Relaxed structures: P63/mmc AuSn(10-11) on F-43m ScAuSn(100)

3 cells of AuSn(10-11) on 4 of ScAuSn(100), with [01-1-1] along [01-1]; the film is strained by −0.8% and −4.2% in the plane and +3.7% along its normal. The learned potential PET-MAD placed the film on the substrate, for up to three pairs of terminations. DFT then relaxed up to 6 Å on each side of the interface, with the rest of the substrate held and the rest of the film rigid, and the same atoms of each slab alone.

The interface (52 Au, 28 Sc and 52 Sn atoms), relaxed in r2SCAN+rVV10:
132
Lattice="0 9.1215 0 -9.1215 0 0 0 0 48" pbc="T T F"
Au -0.004 2.28 7
Au -4.565 6.841 7
Sn -6.661 2.279 8.027
Sn -2.461 2.28 8.03
Sn -7.022 6.841 8.03
Sn -2.1 6.84 8.027
Sc -4.558 0.159 8.255
Sc -4.559 4.4 8.251
Sc -9.119 4.72 8.255
Sc -9.12 8.961 8.251
Au -6.843 0 9.783
Au -6.84 4.559 9.784
Au -2.282 4.561 9.783
Au -2.279 9.12 9.784
Sn -4.56 0.004 11.399
Sc -6.84 2.28 11.368
Sc -2.28 2.28 11.367
Sn -4.559 4.556 11.399
Sn 0.001 4.565 11.399
Sc -6.841 6.841 11.367
Sc -2.279 6.841 11.368
Sn -9.12 9.117 11.399
Au -4.561 2.28 12.984
Au 0 2.28 12.984
Au -4.561 6.841 12.984
Au 0 6.841 12.984
Sc -4.561 0 14.597
Sc 0 0 14.597
Sn -6.841 2.28 14.597
Sn -2.28 2.28 14.597
Sc -4.561 4.561 14.597
Sc 0 4.561 14.597
Sn -6.841 6.841 14.597
Sn -2.28 6.841 14.597
Au -6.841 0 16.209
Au -2.28 0 16.209
Au -6.841 4.561 16.209
Au -2.28 4.561 16.209
Sn -4.561 0 17.822
Sn 0 0 17.822
Sc -6.841 2.28 17.822
Sc -2.28 2.28 17.822
Sn -4.561 4.561 17.822
Sn 0 4.561 17.822
Sc -6.841 6.841 17.822
Sc -2.28 6.841 17.822
Au -4.561 2.28 19.434
Au 0 2.28 19.434
Au -4.561 6.841 19.434
Au 0 6.841 19.434
Sc -4.561 0 21.047
Sc 0 0 21.047
Sn -6.841 2.28 21.047
Sn -2.28 2.28 21.047
Sc -4.561 4.561 21.047
Sc 0 4.561 21.047
Sn -6.841 6.841 21.047
Sn -2.28 6.841 21.047
Au -6.841 0 22.659
Au -2.28 0 22.659
Au -6.841 4.561 22.659
Au -2.28 4.561 22.659
Sc -6.858 2.277 24.247
Sc -2.277 2.273 24.241
Sn -4.561 4.559 24.259
Sn -0.004 4.55 24.279
Sc -6.852 6.836 24.275
Sc -2.273 6.841 24.278
Sn -4.565 9.111 24.262
Sn 0 9.117 24.28
Au -4.56 2.264 25.833
Au -0.021 2.267 25.889
Au -9.098 6.832 25.875
Au -4.61 6.835 25.874
Sn -6.836 2.285 27.397
Sn -2.311 2.269 27.425
Sc -4.575 4.553 27.47
Sn -2.305 6.885 27.478
Sc -4.568 9.092 27.508
Sc -9.077 4.571 27.573
Sn -6.862 6.819 27.648
Sc -0.041 9.091 27.599
Au -6.825 0.145 29.014
Au -2.29 4.507 28.981
Au -2.355 0.126 29.141
Au -6.748 4.36 29.129
Au -0.4 6.827 29.587
Au -4.731 8.286 30.642
Sn -4.577 5.372 30.688
Au -7.904 2.198 30.842
Sn -1.57 2.324 30.764
Sn -5.202 1.831 31.248
Sn -7.954 8.339 31.242
Sn -8.162 4.924 31.422
Au -1.741 5.295 31.567
Sn -2.18 8.013 31.61
Au -3.463 3.467 32.576
Au -6.268 6.643 32.585
Au -0.41 0.718 32.894
Sn -4.751 8.356 34.044
Sn -7.743 2.347 34.062
Sn -1.733 5.255 34.245
Au -5.031 1.986 34.274
Au -7.969 5.104 34.33
Sn -5.186 4.807 34.51
Au -1.95 8.139 34.451
Sn -2.271 1.835 34.637
Sn -8.265 7.834 34.647
Au -6.568 0.449 35.974
Au -0.487 3.489 35.974
Au -3.527 6.53 35.974
Sn -4.876 2.135 37.391
Sn -7.916 5.175 37.391
Sn -1.835 8.216 37.391
Au -2.085 1.885 37.606
Au -5.125 4.926 37.606
Au -8.166 7.966 37.606
Sn -8.436 1.617 37.796
Sn -2.355 4.658 37.796
Sn -5.395 7.698 37.796
Au -3.713 0.263 39.21
Au -6.753 3.304 39.21
Au -0.672 6.344 39.21
Sn -2.019 1.926 40.623
Sn -5.06 4.967 40.623
Sn -8.1 8.007 40.623
Au -8.483 1.542 40.661
Au -2.402 4.582 40.661
Au -5.442 7.623 40.661
Sn -5.629 1.376 41.026
Sn -8.669 4.416 41.026
Sn -2.588 7.457 41.026

The strained slab of P63/mmc AuSn(10-11) alone (24 Au and 24 Sn atoms), relaxed in r2SCAN+rVV10:
48
Lattice="0 9.1215 0 -9.1215 0 0 0 0 25.6" pbc="T T F"
Au -3.162 0.783 7.186
Au -6.203 3.823 7.186
Au -0.122 6.864 7.186
Sn -1.438 2.508 8.142
Sn -4.479 5.548 8.142
Sn -7.519 8.589 8.142
Sn -5.125 1.861 8.724
Au -7.87 2.158 8.658
Sn -8.166 4.902 8.723
Au -1.788 5.198 8.657
Sn -2.085 7.942 8.723
Au -4.829 8.238 8.657
Au -0.406 0.5 10.08
Au -3.446 3.541 10.08
Au -6.487 6.582 10.079
Sn -7.809 2.222 11.527
Sn -1.729 5.263 11.527
Sn -4.769 8.303 11.527
Au -5.003 1.986 11.761
Au -8.044 5.026 11.76
Au -1.963 8.067 11.761
Sn -2.197 1.751 11.895
Sn -5.238 4.791 11.895
Sn -8.278 7.831 11.896
Au -6.606 0.39 13.345
Au -0.524 3.43 13.345
Au -3.565 6.471 13.345
Sn -4.914 2.076 14.762
Sn -7.954 5.116 14.762
Sn -1.873 8.157 14.762
Au -2.123 1.826 14.978
Au -5.163 4.866 14.978
Au -8.204 7.907 14.978
Sn -8.474 1.558 15.167
Sn -2.393 4.598 15.167
Sn -5.433 7.639 15.167
Au -3.751 0.204 16.582
Au -6.791 3.244 16.582
Au -0.71 6.285 16.582
Au -8.521 1.483 18.032
Sn -2.057 1.867 17.994
Au -2.44 4.523 18.032
Sn -5.098 4.907 17.994
Au -5.48 7.564 18.032
Sn -8.138 7.948 17.994
Sn -5.666 1.317 18.398
Sn -8.707 4.357 18.398
Sn -2.626 7.398 18.398

The interface (52 Au, 28 Sc and 52 Sn atoms), relaxed in r2SCAN+rVV10:
132
Lattice="0 9.1215 0 -9.1215 0 0 0 0 48" pbc="T T F"
Au -0.004 2.28 6.824
Au -4.565 6.841 6.824
Sn -6.661 2.279 7.85
Sn -2.461 2.28 7.854
Sn -7.022 6.841 7.854
Sn -2.1 6.84 7.85
Sc -4.558 0.159 8.079
Sc -4.559 4.4 8.074
Sc -9.119 4.72 8.079
Sc -9.12 8.961 8.074
Au -6.843 0 9.606
Au -6.84 4.559 9.607
Au -2.282 4.561 9.606
Au -2.279 9.12 9.607
Sn -4.56 0.004 11.223
Sc -6.84 2.28 11.191
Sc -2.28 2.28 11.191
Sn -4.559 4.556 11.222
Sn 0.001 4.565 11.223
Sc -6.841 6.841 11.191
Sc -2.279 6.841 11.191
Sn -9.12 9.117 11.222
Au -4.561 2.28 12.808
Au 0 2.28 12.808
Au -4.561 6.841 12.808
Au 0 6.841 12.808
Sc -4.561 0 14.42
Sc 0 0 14.42
Sn -6.841 2.28 14.42
Sn -2.28 2.28 14.42
Sc -4.561 4.561 14.42
Sc 0 4.561 14.42
Sn -6.841 6.841 14.42
Sn -2.28 6.841 14.42
Au -6.841 0 16.033
Au -2.28 0 16.033
Au -6.841 4.561 16.033
Au -2.28 4.561 16.033
Sn -4.561 0 17.645
Sn 0 0 17.645
Sc -6.841 2.28 17.645
Sc -2.28 2.28 17.645
Sn -4.561 4.561 17.645
Sn 0 4.561 17.645
Sc -6.841 6.841 17.645
Sc -2.28 6.841 17.645
Au -4.561 2.28 19.258
Au 0 2.28 19.258
Au -4.561 6.841 19.258
Au 0 6.841 19.258
Sc -4.561 0 20.87
Sc 0 0 20.87
Sn -6.841 2.28 20.87
Sn -2.28 2.28 20.87
Sc -4.561 4.561 20.87
Sc 0 4.561 20.87
Sn -6.841 6.841 20.87
Sn -2.28 6.841 20.87
Au -6.841 0 22.483
Au -2.28 0 22.483
Au -6.841 4.561 22.483
Au -2.28 4.561 22.483
Sc -6.832 2.281 24.086
Sc -2.275 2.285 24.079
Sn -9.117 4.544 24.096
Sn -4.561 4.549 24.098
Sc -6.843 6.833 24.085
Sc -2.276 6.829 24.069
Sn -4.557 9.116 24.088
Sn 0.001 9.112 24.086
Au -9.107 2.273 25.689
Au -4.548 2.29 25.7
Au -4.565 6.809 25.674
Au -0.004 6.813 25.69
Sn -6.838 2.291 27.312
Sn -2.26 2.339 27.265
Sn -6.833 6.66 27.333
Sn -2.298 6.799 27.263
Sc -9.09 9.08 27.268
Sc -4.559 9.096 27.258
Sc -8.983 4.545 27.416
Sc -4.709 4.553 27.482
Au -2.228 0.059 28.785
Au -6.841 9.027 28.786
Au -2.252 4.565 28.918
Sn -7.51 3.88 29.94
Sn -4.613 0.658 30.29
Au -4.715 3.581 30.267
Sn -5.211 6.308 30.315
Sn -1.619 6.903 30.344
Au -7.917 6.773 30.418
Sn -8.888 0.387 30.566
Sn -2.106 2.49 30.729
Au -0.496 4.718 31.714
Au -6.683 1.905 31.75
Au -3.559 7.883 31.965
Sn -8.065 6.492 33.243
Sn -1.938 0.44 33.332
Sn -4.948 3.494 33.255
Au -8.254 0.19 33.383
Au -5.275 6.261 33.394
Au -2.117 3.267 33.526
Sn -8.453 2.995 33.685
Sn -2.437 5.989 33.749
Sn -5.496 9.091 33.678
Au -3.776 1.656 35.093
Au -6.816 4.697 35.093
Au -0.735 7.737 35.093
Sn -8.152 0.32 36.46
Sn -2.071 3.36 36.46
Sn -5.111 6.401 36.46
Au -5.369 0.059 36.706
Au -8.409 3.1 36.706
Au -2.329 6.14 36.706
Sn -5.63 2.839 36.924
Sn -8.671 5.88 36.924
Sn -2.59 8.92 36.924
Au -0.905 1.494 38.323
Au -3.945 4.535 38.323
Au -6.986 7.575 38.323
Sn -5.264 0.167 39.631
Sn -8.305 3.207 39.631
Sn -2.224 6.248 39.631
Au -5.55 2.919 39.9
Au -8.59 5.96 39.9
Au -2.509 9 39.9
Sn -2.868 2.562 40.262
Sn -5.908 5.602 40.262
Sn -8.949 8.643 40.262
Au -7.245 1.231 41.245
Au -1.164 4.272 41.245
Au -4.205 7.312 41.245

The strained slab of P63/mmc AuSn(10-11) alone (24 Au and 24 Sn atoms), relaxed in r2SCAN+rVV10:
48
Lattice="0 9.1215 0 -9.1215 0 0 0 0 25.6" pbc="T T F"
Sn -4.642 0.647 7.163
Sn -7.682 3.688 7.163
Sn -1.602 6.728 7.163
Au -1.793 0.445 7.638
Au -4.833 3.486 7.638
Au -7.874 6.526 7.638
Sn -8.293 0.026 7.66
Sn -2.211 3.067 7.66
Sn -5.252 6.108 7.66
Au -6.603 1.732 8.948
Au -0.522 4.773 8.948
Au -3.563 7.813 8.949
Sn -1.898 0.365 10.456
Sn -4.939 3.406 10.455
Sn -7.979 6.446 10.455
Au -8.219 0.119 10.595
Au -2.138 3.16 10.595
Au -5.179 6.2 10.595
Sn -8.438 2.94 10.762
Sn -2.357 5.98 10.762
Sn -5.397 9.021 10.762
Au -3.734 1.579 12.25
Au -6.774 4.62 12.25
Au -0.693 7.66 12.25
Sn -8.11 0.243 13.617
Sn -2.029 3.283 13.617
Sn -5.069 6.324 13.617
Au -8.367 3.023 13.863
Au -2.287 6.063 13.863
Au -5.327 9.104 13.863
Sn -5.588 2.762 14.081
Sn -8.629 5.803 14.081
Sn -2.548 8.843 14.081
Au -0.863 1.417 15.479
Au -3.903 4.457 15.479
Au -6.944 7.498 15.479
Sn -5.222 0.09 16.788
Sn -8.263 3.13 16.788
Sn -2.182 6.17 16.788
Au -5.508 2.842 17.057
Au -8.548 5.883 17.057
Au -2.467 8.923 17.057
Sn -2.826 2.485 17.419
Sn -5.866 5.525 17.419
Sn -8.907 8.566 17.419
Au -7.203 1.154 18.402
Au -1.122 4.195 18.402
Au -4.163 7.235 18.402
